Relaxed structures from a DFT study of interstitial H at the 1/2⟨111⟩ screw dislocation in Mo (Im-3m)

They can include metastable forms and reference structures, such as a clean host or a free molecule. Learned potentials proposed many of the starting structures, and made any amorphous part.

The defect in the dipole's cell (HMo693), relaxed in PBEsol with the first 498 atoms held:
694
Lattice="26.8772 -24.396 1.3538 26.8772 24.396 -1.3538 0 0 8.1315" pbc="T T T"
Mo 27.551 21.079 -1.038
Mo 37.763 12.198 -0.619
Mo 14.741 12.197 -0.55
Mo 18.612 9.994 -0.378
Mo 33.944 9.976 -0.445
Mo 18.611 14.401 -0.379
Mo 33.944 14.419 -0.445
Mo 18.619 5.584 -0.28
Mo 22.465 7.778 -0.258
Mo 30.125 7.75 -0.296
Mo 26.304 9.98 -0.275
Mo 22.466 12.197 -0.3
Mo 30.128 12.197 -0.337
Mo 26.304 14.414 -0.275
Mo 22.464 16.616 -0.258
Mo 30.125 16.645 -0.294
Mo 30.104 3.303 -0.164
Mo 26.291 5.543 -0.197
Mo 26.291 18.851 -0.195
Mo 30.104 21.093 -0.162
Mo 18.591 1.157 -0.052
Mo 9.552 3.385 -0.087
Mo 22.445 3.35 -0.132
Mo 26.25 1.105 -0.048
Mo 26.25 23.29 -0.046
Mo 9.573 7.785 0.066
Mo 18.54 -3.298 0.217
Mo 14.756 -1.093 0.219
Mo 13.46 5.582 0.335
Mo 13.452 9.99 0.295
Mo 36.489 9.981 0.348
Mo 36.489 14.414 0.348
Mo 4.481 -1.073 0.375
Mo 14.707 -5.544 0.492
Mo 8.275 1.167 0.533
Mo 17.328 7.789 0.514
Mo 32.672 7.75 0.537
Mo 17.321 12.197 0.467
Mo 32.672 12.197 0.495
Mo 32.671 16.646 0.538
Mo 4.43 3.369 0.609
Mo 21.183 9.991 0.593
Mo 28.854 9.975 0.601
Mo 25.027 12.197 0.622
Mo 21.183 14.403 0.593
Mo 28.854 14.42 0.602
Mo 10.887 -7.77 0.749
Mo 13.476 1.164 0.683
Mo 17.332 3.379 0.684
Mo 28.844 5.531 0.683
Mo 21.181 5.573 0.682
Mo 25.023 7.767 0.661
Mo 25.022 16.627 0.661
Mo 28.843 18.864 0.685
Mo 10.882 -3.336 0.824
Mo 28.804 1.088 0.845
Mo 24.998 3.333 0.777
Mo 8.274 5.585 0.841
Mo 24.997 21.062 0.779
Mo 24.946 -1.106 0.948
Mo 21.143 1.14 0.86
Mo 7.066 -5.528 0.996
Mo 28.752 -3.35 1.032
Mo 17.288 -1.068 1.019
Mo 24.905 -18.852 1.096
Mo 24.905 -5.544 1.097
Mo 21.092 -3.304 1.065
Mo 12.16 3.405 1.129
Mo 12.16 7.783 1.13
Mo 32.578 -18.811 1.182
Mo 28.732 -16.617 1.158
Mo 24.893 -14.415 1.175
Mo 21.069 -12.198 1.237
Mo 28.731 -12.198 1.2
Mo 24.893 -9.98 1.175
Mo 21.071 -7.75 1.196
Mo 28.732 -7.779 1.159
Mo 7.031 -1.067 1.238
Mo 32.585 -14.402 1.279
Mo 17.252 -9.977 1.346
Mo 32.585 -9.994 1.279
Mo 17.254 -5.528 1.26
Mo 16.033 9.992 1.327
Mo 35.216 12.198 1.302
Mo 35.217 16.638 1.335
Mo 36.455 -12.198 1.45
Mo 13.438 -3.337 1.432
Mo 3.176 1.141 1.397
Mo 16.046 5.584 1.418
Mo 31.4 9.973 1.448
Mo 31.4 14.422 1.449
Mo 13.434 -12.198 1.52
Mo 13.433 -7.771 1.506
Mo 31.394 5.524 1.536
Mo 19.9 7.787 1.502
Mo 23.747 9.985 1.53
Mo 19.897 12.197 1.456
Mo 27.58 12.197 1.513
Mo 23.747 14.409 1.53
Mo 31.394 18.871 1.538
Mo 10.846 1.166 1.581
Mo 6.988 3.379 1.576
Mo 19.891 3.368 1.649
Mo 23.737 5.558 1.61
Mo 27.576 7.757 1.552
Mo 27.576 16.637 1.553
Mo 23.736 18.836 1.611
Mo 16.045 1.166 1.726
Mo 27.551 3.316 1.671
Mo 27.551 21.079 1.672
Mo 27.5 -23.273 1.845
Mo 9.613 -5.544 1.763
Mo 27.5 -1.123 1.845
Mo 23.697 1.122 1.766
Mo 23.645 -3.317 1.94
Mo 19.838 -1.074 1.882
Mo 10.861 5.582 1.923
Mo 27.46 -18.837 2
Mo 27.46 -5.559 2.001
Mo 5.78 -3.297 2.04
Mo 9.564 -1.092 2.039
Mo 23.621 -16.638 2.058
Mo 31.297 -16.608 2.109
Mo 27.449 -14.409 2.081
Mo 23.616 -12.198 2.098
Mo 27.449 -9.986 2.081
Mo 23.62 -7.758 2.059
Mo 31.297 -7.788 2.109
Mo 19.802 -5.525 2.075
Mo 15.989 -3.308 2.129
Mo 37.763 12.198 2.091
Mo 19.796 -14.423 2.162
Mo 31.3 -12.198 2.155
Mo 19.796 -9.974 2.163
Mo 1.927 -1.089 2.201
Mo 14.747 7.785 2.193
Mo 14.741 12.197 2.161
Mo 35.164 -14.403 2.285
Mo 15.981 -12.198 2.309
Mo 35.163 -9.993 2.284
Mo 15.98 -7.759 2.277
Mo 51.823 1.105 2.303
Mo 5.729 1.157 2.31
Mo 14.768 3.384 2.347
Mo 18.612 9.994 2.332
Mo 33.944 9.976 2.265
Mo 18.611 14.401 2.332
Mo 33.944 14.419 2.266
Mo 18.619 5.584 2.431
Mo 30.125 7.75 2.415
Mo 26.304 9.98 2.436
Mo 22.466 12.197 2.411
Mo 30.128 12.197 2.373
Mo 26.304 14.414 2.436
Mo 30.125 16.645 2.417
Mo 39.037 -12.198 2.483
Mo 12.16 -9.986 2.483
Mo 12.16 -5.555 2.483
Mo 12.159 -1.109 2.486
Mo 30.104 3.303 2.546
Mo 26.291 5.543 2.514
Mo 22.465 7.778 2.452
Mo 22.464 16.616 2.452
Mo 26.291 18.851 2.515
Mo 30.104 21.093 2.549
Mo 9.552 3.385 2.624
Mo 22.445 3.35 2.579
Mo 26.25 1.105 2.663
Mo 18.591 1.157 2.659
Mo 26.25 23.29 2.665
Mo 26.199 -21.062 2.832
Mo 8.331 -3.307 2.838
Mo 26.198 -3.333 2.834
Mo 22.392 -1.089 2.766
Mo 9.573 7.785 2.777
Mo 30.016 -18.822 2.929
Mo 26.174 -16.628 2.949
Mo 26.174 -7.768 2.95
Mo 30.016 -5.574 2.929
Mo 22.352 -5.531 2.928
Mo 18.54 -3.298 2.928
Mo 14.756 -1.093 2.93
Mo 22.342 -14.42 3.009
Mo 30.013 -14.404 3.018
Mo 26.17 -12.198 2.989
Mo 22.342 -9.975 3.01
Mo 30.013 -9.992 3.018
Mo 13.46 5.582 3.046
Mo 13.452 9.99 3.005
Mo 33.869 -16.606 3.099
Mo 18.525 -12.198 3.116
Mo 33.875 -12.198 3.144
Mo 18.525 -7.75 3.074
Mo 4.481 -1.073 3.086
Mo 36.489 9.981 3.058
Mo 36.489 14.414 3.059
Mo 14.707 -5.544 3.203
Mo 8.275 1.167 3.243
Mo 17.328 7.789 3.224
Mo 32.672 7.75 3.247
Mo 17.321 12.197 3.178
Mo 32.672 12.197 3.205
Mo 32.671 16.646 3.249
Mo 37.745 -14.406 3.317
Mo 14.708 -9.982 3.263
Mo 4.43 3.369 3.32
Mo 21.183 9.991 3.303
Mo 28.854 9.975 3.312
Mo 25.027 12.197 3.332
Mo 21.183 14.403 3.303
Mo 28.854 14.42 3.313
Mo 13.476 1.164 3.394
Mo 17.332 3.379 3.394
Mo 28.844 5.531 3.393
Mo 21.181 5.573 3.393
Mo 25.023 7.767 3.371
Mo 25.022 16.627 3.372
Mo 28.844 18.864 3.396
Mo 10.887 -7.77 3.459
Mo 10.882 -3.336 3.535
Mo 24.998 3.333 3.488
Mo 24.997 21.062 3.489
Mo 21.143 1.14 3.571
Mo 28.804 1.088 3.556
Mo 8.274 5.585 3.552
Mo 28.753 -21.045 3.743
Mo 7.066 -5.528 3.707
Mo 28.752 -3.35 3.743
Mo 17.288 -1.068 3.73
Mo 24.946 -1.106 3.658
Mo 24.905 -18.852 3.806
Mo 24.905 -5.544 3.808
Mo 21.092 -3.304 3.775
Mo 12.16 3.405 3.839
Mo 12.16 7.783 3.84
Mo 32.578 -18.811 3.893
Mo 28.732 -16.617 3.869
Mo 24.893 -14.415 3.885
Mo 21.069 -12.198 3.948
Mo 28.731 -12.198 3.911
Mo 24.893 -9.98 3.886
Mo 21.071 -7.75 3.906
Mo 28.732 -7.779 3.869
Mo 7.031 -1.067 3.949
Mo 32.585 -14.402 3.989
Mo 32.585 -9.994 3.989
Mo 17.254 -5.528 3.97
Mo 16.033 9.992 4.037
Mo 35.216 12.198 4.013
Mo 35.217 16.638 4.045
Mo 17.253 -9.977 4.056
Mo 13.438 -3.337 4.143
Mo 3.176 1.141 4.108
Mo 16.046 5.584 4.129
Mo 13.434 -12.198 4.23
Mo 36.455 -12.198 4.161
Mo 13.433 -7.771 4.217
Mo 31.394 5.524 4.246
Mo 19.9 7.787 4.213
Mo 23.747 9.985 4.24
Mo 31.4 9.973 4.158
Mo 19.897 12.197 4.166
Mo 27.58 12.197 4.223
Mo 23.747 14.409 4.24
Mo 31.4 14.422 4.159
Mo 31.394 18.871 4.248
Mo 10.846 1.166 4.292
Mo 6.988 3.379 4.286
Mo 23.737 5.558 4.321
Mo 27.576 7.757 4.262
Mo 27.576 16.637 4.264
Mo 23.736 18.836 4.321
Mo 16.045 1.166 4.437
Mo 27.551 3.316 4.381
Mo 19.891 3.368 4.359
Mo 27.551 21.079 4.383
Mo 9.613 -5.544 4.473
Mo 23.697 1.122 4.476
Mo 27.5 -23.273 4.556
Mo 19.838 -1.074 4.593
Mo 27.5 -1.123 4.556
Mo 10.861 5.582 4.634
Mo 27.46 -18.837 4.71
Mo 27.46 -5.559 4.711
Mo 23.645 -3.317 4.651
Mo 9.564 -1.092 4.749
Mo 23.621 -16.638 4.768
Mo 31.297 -16.608 4.82
Mo 27.449 -14.409 4.792
Mo 23.616 -12.198 4.809
Mo 27.449 -9.986 4.792
Mo 23.62 -7.758 4.77
Mo 31.297 -7.788 4.819
Mo 19.802 -5.525 4.785
Mo 5.78 -3.298 4.751
Mo 15.989 -3.308 4.839
Mo 37.763 12.198 4.802
Mo 19.796 -14.423 4.873
Mo 31.3 -12.198 4.865
Mo 19.796 -9.974 4.874
Mo 1.927 -1.089 4.911
Mo 14.747 7.785 4.903
Mo 14.741 12.197 4.871
Mo 35.164 -14.403 4.996
Mo 15.981 -12.198 5.019
Mo 35.163 -9.993 4.995
Mo 15.98 -7.759 4.987
Mo 51.823 1.105 5.013
Mo 5.729 1.157 5.021
Mo 18.612 9.994 5.043
Mo 33.944 9.976 4.976
Mo 18.611 14.401 5.042
Mo 33.944 14.419 4.976
Mo 14.768 3.384 5.058
Mo 18.619 5.584 5.141
Mo 30.125 7.75 5.125
Mo 26.304 9.98 5.146
Mo 22.466 12.197 5.121
Mo 30.128 12.197 5.084
Mo 26.304 14.414 5.146
Mo 30.125 16.645 5.127
Mo 39.037 -12.198 5.193
Mo 12.16 -9.986 5.193
Mo 12.16 -5.555 5.193
Mo 12.159 -1.109 5.196
Mo 26.291 5.543 5.224
Mo 22.465 7.778 5.163
Mo 22.464 16.616 5.163
Mo 26.291 18.851 5.226
Mo 30.104 3.303 5.257
Mo 9.552 3.385 5.334
Mo 22.445 3.35 5.289
Mo 30.104 21.093 5.259
Mo 26.25 1.105 5.373
Mo 18.591 1.157 5.369
Mo 26.25 23.29 5.375
Mo 26.199 -21.062 5.543
Mo 8.331 -3.307 5.549
Mo 26.198 -3.333 5.544
Mo 22.392 -1.089 5.476
Mo 9.573 7.785 5.487
Mo 30.016 -18.822 5.64
Mo 30.016 -5.574 5.639
Mo 22.352 -5.531 5.639
Mo 18.54 -3.298 5.638
Mo 14.756 -1.093 5.64
Mo 26.174 -16.628 5.66
Mo 22.342 -14.42 5.719
Mo 30.013 -14.404 5.729
Mo 26.17 -12.198 5.7
Mo 22.342 -9.975 5.72
Mo 30.013 -9.992 5.729
Mo 26.174 -7.768 5.661
Mo 13.452 9.99 5.716
Mo 33.869 -16.606 5.809
Mo 18.525 -12.198 5.827
Mo 18.525 -7.75 5.785
Mo 4.481 -1.073 5.796
Mo 13.46 5.582 5.756
Mo 36.489 9.981 5.769
Mo 36.489 14.414 5.769
Mo 33.875 -12.198 5.854
Mo 14.707 -5.544 5.913
Mo 17.328 7.789 5.935
Mo 17.321 12.197 5.888
Mo 32.672 12.197 5.916
Mo 37.745 -14.406 6.027
Mo 14.708 -9.982 5.973
Mo 8.275 1.167 5.954
Mo 4.43 3.369 6.03
Mo 32.672 7.75 5.958
Mo 21.183 9.991 6.014
Mo 28.854 9.975 6.022
Mo 25.027 12.197 6.043
Mo 21.183 14.403 6.014
Mo 28.854 14.42 6.024
Mo 32.671 16.646 5.96
Mo 13.476 1.164 6.105
Mo 17.332 3.379 6.105
Mo 28.844 5.531 6.104
Mo 21.181 5.573 6.103
Mo 25.023 7.767 6.082
Mo 25.022 16.627 6.083
Mo 28.844 18.864 6.107
Mo 10.887 -7.77 6.17
Mo 10.882 -3.336 6.245
Mo 24.998 3.333 6.198
Mo 24.997 21.062 6.2
Mo 21.143 1.14 6.281
Mo 28.804 1.088 6.266
Mo 8.274 5.585 6.262
Mo 7.066 -5.528 6.417
Mo 17.288 -1.068 6.44
Mo 24.946 -1.106 6.369
Mo 28.753 -21.045 6.454
Mo 24.905 -18.852 6.517
Mo 24.905 -5.544 6.518
Mo 28.752 -3.35 6.453
Mo 21.092 -3.304 6.486
Mo 32.578 -18.811 6.603
Mo 28.732 -16.617 6.579
Mo 24.893 -14.415 6.596
Mo 28.731 -12.198 6.621
Mo 24.893 -9.98 6.596
Mo 21.071 -7.75 6.617
Mo 28.732 -7.779 6.58
Mo 12.16 3.405 6.55
Mo 12.16 7.783 6.551
Mo 32.585 -14.402 6.7
Mo 21.069 -12.198 6.658
Mo 32.585 -9.994 6.7
Mo 17.254 -5.528 6.681
Mo 7.031 -1.067 6.659
Mo 16.033 9.992 6.748
Mo 35.216 12.198 6.724
Mo 17.253 -9.977 6.767
Mo 3.176 1.141 6.819
Mo 16.046 5.584 6.839
Mo 35.217 16.638 6.756
Mo 13.434 -12.198 6.941
Mo 36.455 -12.198 6.871
Mo 13.433 -7.771 6.927
Mo 13.438 -3.337 6.854
Mo 19.9 7.787 6.924
Mo 31.4 9.973 6.869
Mo 19.897 12.197 6.877
Mo 27.58 12.197 6.934
Mo 31.4 14.422 6.87
Mo 10.846 1.166 7.003
Mo 6.988 3.379 6.997
Mo 31.394 5.524 6.957
Mo 23.737 5.558 7.032
Mo 27.576 7.757 6.973
Mo 23.747 9.985 6.951
Mo 23.747 14.409 6.951
Mo 27.576 16.637 6.974
Mo 23.736 18.836 7.032
Mo 31.394 18.871 6.959
Mo 16.045 1.166 7.148
Mo 27.551 3.316 7.092
Mo 19.891 3.368 7.07
Mo 9.613 -5.544 7.184
Mo 23.697 1.122 7.187
Mo 27.5 -23.273 7.266
Mo 19.838 -1.074 7.304
Mo 27.5 -1.123 7.266
Mo 10.861 5.582 7.345
Mo 27.46 -18.837 7.421
Mo 27.46 -5.559 7.421
Mo 23.645 -3.317 7.361
Mo 23.621 -16.638 7.479
Mo 31.297 -16.608 7.53
Mo 27.449 -14.409 7.502
Mo 23.616 -12.198 7.519
Mo 27.449 -9.986 7.502
Mo 23.62 -7.758 7.48
Mo 31.297 -7.788 7.529
Mo 19.802 -5.525 7.496
Mo 5.78 -3.297 7.462
Mo 15.989 -3.308 7.55
Mo 9.564 -1.092 7.46
Mo 19.796 -14.423 7.583
Mo 31.3 -12.198 7.575
Mo 19.796 -9.974 7.584
Mo 1.927 -1.089 7.622
Mo 14.747 7.785 7.614
Mo 35.164 -14.403 7.705
Mo 15.981 -12.198 7.729
Mo 35.163 -9.993 7.705
Mo 15.98 -7.759 7.698
Mo 51.823 1.105 7.724
Mo 5.729 1.157 7.732
Mo 14.768 3.384 7.769
Mo 39.037 -12.198 7.903
Mo 12.16 -9.986 7.904
Mo 12.16 -5.555 7.904
Mo 12.159 -1.109 7.907
Mo 22.392 -1.089 8.187
Mo 26.199 -21.062 8.253
Mo 30.016 -5.574 8.349
Mo 22.352 -5.531 8.349
Mo 8.33 -3.307 8.26
Mo 26.198 -3.333 8.254
Mo 30.016 -18.822 8.35
Mo 26.174 -16.628 8.37
Mo 22.342 -14.42 8.429
Mo 30.013 -14.404 8.439
Mo 26.17 -12.198 8.41
Mo 22.342 -9.975 8.43
Mo 30.013 -9.992 8.439
Mo 26.174 -7.768 8.371
Mo 33.869 -16.606 8.519
Mo 18.525 -12.198 8.537
Mo 18.525 -7.75 8.495
Mo 33.875 -12.198 8.564
Mo 37.745 -14.406 8.737
Mo 14.708 -9.982 8.684
Mo 28.753 -21.045 9.164
Mo 44.137 5.537 -0.084
Mo 37.7 -1.146 0.146
Mo 40.324 3.347 0.09
Mo 33.862 -3.381 0.208
Mo 40.309 7.772 0.156
Mo 46.764 -3.367 0.29
Mo 42.908 -1.157 0.364
Mo 50.573 -1.124 0.41
H 40.721 0.052 0.444
Mo 36.491 5.54 0.411
Mo 46.716 1.074 0.535
Mo 37.744 -9.994 0.603
Mo 37.732 -5.592 0.558
Mo 36.443 1.084 0.693
Mo 32.657 3.297 0.684
Mo 46.684 5.529 0.727
Mo 21.18 18.821 0.68
Mo 41.624 -7.789 0.826
Mo 42.878 3.331 0.801
Mo 41.635 -3.396 0.948
Mo 32.605 -1.158 0.949
Mo 42.858 7.764 0.929
Mo 45.494 -5.582 1.065
Mo 39.069 1.116 1.072
Mo 39.035 5.557 1.13
Mo 39.036 9.986 1.129
Mo 21.073 -16.644 1.197
Mo 32.576 -5.586 1.176
Mo 36.422 -3.385 1.249
Mo 49.32 -3.352 1.222
Mo 17.253 -14.417 1.347
Mo 45.464 -1.155 1.307
Mo 35.216 7.756 1.336
Mo 16.033 14.402 1.324
Mo 36.447 -7.789 1.414
Mo 49.269 1.087 1.414
Mo 35.209 3.304 1.484
Mo 19.899 16.608 1.5
Mo 40.328 -9.993 1.645
Mo 45.423 3.305 1.588
Mo 40.333 -5.591 1.675
Mo 31.358 1.073 1.727
Mo 41.667 1.17 1.717
Mo 23.646 -21.08 1.941
Mo 44.205 -7.79 1.861
Mo 35.149 -1.168 1.872
Mo 40.321 -1.217 1.902
Mo 41.586 5.553 1.861
Mo 41.585 9.983 1.912
Mo 31.306 -3.369 1.959
Mo 44.203 -3.373 2.021
Mo 37.762 7.769 2.106
Mo 35.147 -5.588 2.187
Mo 48.019 -1.142 2.218
Mo 37.765 3.329 2.175
Mo 44.18 1.079 2.407
Mo 47.973 3.304 2.427
Mo 33.944 5.526 2.352
Mo 39.035 -7.789 2.475
Mo 39.029 -3.421 2.475
Mo 33.908 1.067 2.591
Mo 44.135 5.537 2.627
Mo 30.053 -1.141 2.75
Mo 42.921 -5.587 2.756
Mo 40.317 3.354 2.804
Mo 22.355 -18.864 2.929
Mo 33.862 -3.382 2.919
Mo 37.707 -1.144 2.855
Mo 40.309 7.772 2.867
Mo 46.765 -3.367 3
Mo 18.528 -16.641 3.079
Mo 33.868 -7.791 3.095
Mo 42.917 -1.159 3.074
Mo 50.573 -1.125 3.121
Mo 36.49 5.541 3.121
Mo 46.718 1.074 3.247
Mo 37.744 -9.993 3.314
Mo 37.732 -5.59 3.268
Mo 36.444 1.087 3.401
Mo 32.657 3.296 3.394
Mo 46.683 5.528 3.438
Mo 21.18 18.821 3.39
Mo 41.624 -7.789 3.537
Mo 42.876 3.332 3.522
Mo 42.858 7.763 3.64
Mo 41.638 -3.394 3.662
Mo 32.606 -1.157 3.66
Mo 45.494 -5.582 3.775
Mo 39.072 1.107 3.789
Mo 39.034 5.556 3.842
Mo 39.036 9.986 3.84
Mo 21.074 -16.644 3.907
Mo 32.577 -5.586 3.887
Mo 49.319 -3.352 3.933
Mo 36.424 -3.386 3.957
Mo 45.466 -1.156 4.019
Mo 35.217 7.756 4.046
Mo 16.033 14.402 4.034
Mo 17.254 -14.417 4.058
Mo 36.447 -7.789 4.124
Mo 49.269 1.087 4.125
Mo 35.209 3.304 4.195
Mo 19.899 16.608 4.21
Mo 45.422 3.303 4.299
Mo 40.328 -9.993 4.355
Mo 40.333 -5.591 4.385
Mo 31.358 1.073 4.438
Mo 41.631 1.113 4.369
Mo 44.204 -7.79 4.571
Mo 35.147 -1.167 4.581
Mo 40.313 -1.213 4.576
Mo 41.585 5.554 4.572
Mo 41.585 9.983 4.622
Mo 23.646 -21.08 4.651
Mo 31.306 -3.369 4.67
Mo 44.208 -3.376 4.732
Mo 37.762 7.769 4.817
Mo 35.147 -5.588 4.896
Mo 48.017 -1.142 4.929
Mo 37.764 3.333 4.887
Mo 44.165 1.077 5.116
Mo 47.972 3.304 5.138
Mo 33.944 5.525 5.063
Mo 39.035 -7.788 5.185
Mo 39.028 -3.419 5.181
Mo 33.909 1.066 5.302
Mo 44.136 5.538 5.34
Mo 42.923 -5.59 5.466
Mo 30.053 -1.141 5.46
Mo 40.32 3.343 5.512
Mo 22.355 -18.864 5.64
Mo 33.863 -3.381 5.629
Mo 37.696 -1.145 5.563
Mo 40.309 7.773 5.578
Mo 46.765 -3.368 5.711
Mo 18.527 -16.642 5.789
Mo 33.868 -7.791 5.805
Mo 42.912 -1.164 5.783
Mo 50.573 -1.124 5.831
Mo 36.491 5.541 5.832
Mo 37.744 -9.994 6.024
Mo 37.732 -5.59 5.979
Mo 46.714 1.074 5.958
Mo 36.444 1.089 6.112
Mo 32.658 3.296 6.105
Mo 46.684 5.528 6.148
Mo 21.179 18.821 6.101
Mo 41.624 -7.79 6.247
Mo 42.873 3.324 6.224
Mo 41.641 -3.404 6.367
Mo 32.605 -1.157 6.37
Mo 42.857 7.764 6.35
Mo 45.494 -5.583 6.487
Mo 39.076 1.103 6.479
Mo 21.073 -16.644 6.618
Mo 32.576 -5.586 6.597
Mo 49.32 -3.352 6.643
Mo 39.036 5.555 6.552
Mo 39.036 9.986 6.55
Mo 36.424 -3.388 6.666
Mo 45.461 -1.155 6.73
Mo 16.033 14.402 6.745
Mo 17.253 -14.417 6.768
Mo 36.447 -7.79 6.834
Mo 49.269 1.087 6.834
Mo 35.217 7.756 6.757
Mo 35.21 3.304 6.907
Mo 19.899 16.608 6.921
Mo 45.421 3.304 7.008
Mo 40.328 -9.993 7.066
Mo 40.334 -5.592 7.095
Mo 31.358 1.073 7.148
Mo 41.635 1.113 7.065
Mo 40.277 -1.279 7.221
Mo 44.205 -7.79 7.283
Mo 35.15 -1.168 7.293
Mo 41.585 5.552 7.281
Mo 41.585 9.984 7.333
Mo 23.646 -21.08 7.362
Mo 31.306 -3.369 7.38
Mo 44.204 -3.374 7.443
Mo 37.762 7.77 7.527
Mo 35.147 -5.588 7.607
Mo 48.018 -1.142 7.639
Mo 37.767 3.331 7.595
Mo 44.167 1.08 7.827
Mo 47.972 3.304 7.848
Mo 33.944 5.525 7.773
Mo 39.035 -7.79 7.896
Mo 39.019 -3.434 7.898
Mo 33.908 1.066 8.013
Mo 42.922 -5.588 8.179
Mo 30.053 -1.141 8.171
Mo 22.355 -18.864 8.35
Mo 18.527 -16.642 8.499
Mo 33.868 -7.791 8.516
